Relaxed surfaces of Gd2C (P-3m1)

Miller indices refer to the conventional cell with roughly a = 3.6 Å, c = 6.2 Å. A slab's termination, or an adsorbate's site, needn't be the most stable one. Unless it was free, the lattice is the bulk crystal's, which may come from another functional.

A (0001) slab (3 C and 6 Gd atoms, net moment 47.9 μB), relaxed in r2SCAN:
9
Lattice="3.6677 0 0 -1.8339 3.1764 0 0 0 30.1446" pbc="T T F"
Gd 1.834 1.059 7.766
C 0 0 9.03
Gd 0 2.118 10.439
Gd 1.834 1.059 13.727
C 0 0 15.072
Gd 0 2.118 16.418
Gd 1.834 1.059 19.705
C 0 0 21.115
Gd 0 2.118 22.378

A (01-13) slab (7 C and 14 Gd atoms, net moment 111.4 μB), relaxed in r2SCAN:
21
Lattice="3.6677 0 0 -1.8339 11.2823 0 0 0 26.7166" pbc="T T F"
Gd 1.834 1.52 7.84
C 1.834 11.244 8.532
Gd 0 9.716 8.936
Gd 0 4.248 9.405
C 1.834 2.693 9.954
Gd 0 1.054 10.681
Gd 1.834 6.99 11.116
C 0 5.359 11.608
Gd 1.834 3.771 12.255
Gd 0 9.651 12.761
C 1.834 8.048 13.358
Gd 0 6.445 13.955
Gd 0 1.043 14.462
C 0 10.738 15.109
Gd 1.834 9.107 15.601
Gd 1.834 3.761 16.035
C 0 2.121 16.762
Gd 1.834 0.567 17.312
Gd 0 6.381 17.781
C 1.834 4.853 18.185
Gd 0 3.294 18.876

A (10-13) slab (7 C and 14 Gd atoms, net moment 109.8 μB), relaxed in r2SCAN:
21
Lattice="3.6677 0 0 1.8339 11.2823 0 0 0 28.984" pbc="T T F"
Gd 3.668 1.982 9.069
Gd 3.668 9.64 9.566
C 1.834 0.745 9.878
Gd 1.834 6.634 10.946
C 1.834 9.148 11.096
Gd 3.668 0.291 11.667
C 3.668 6.35 12.575
Gd 3.668 3.845 12.76
Gd 3.668 8.837 12.845
Gd 1.834 6.231 14.325
C 1.834 3.785 14.492
Gd 1.834 1.339 14.659
Gd 1.834 10.015 16.139
Gd 3.668 3.726 16.224
C 3.668 1.221 16.409
Gd 3.668 7.279 17.317
C 3.668 9.704 17.888
Gd 1.834 0.937 18.038
C 1.834 6.826 19.106
Gd 1.834 9.212 19.418
Gd 3.668 5.588 19.915
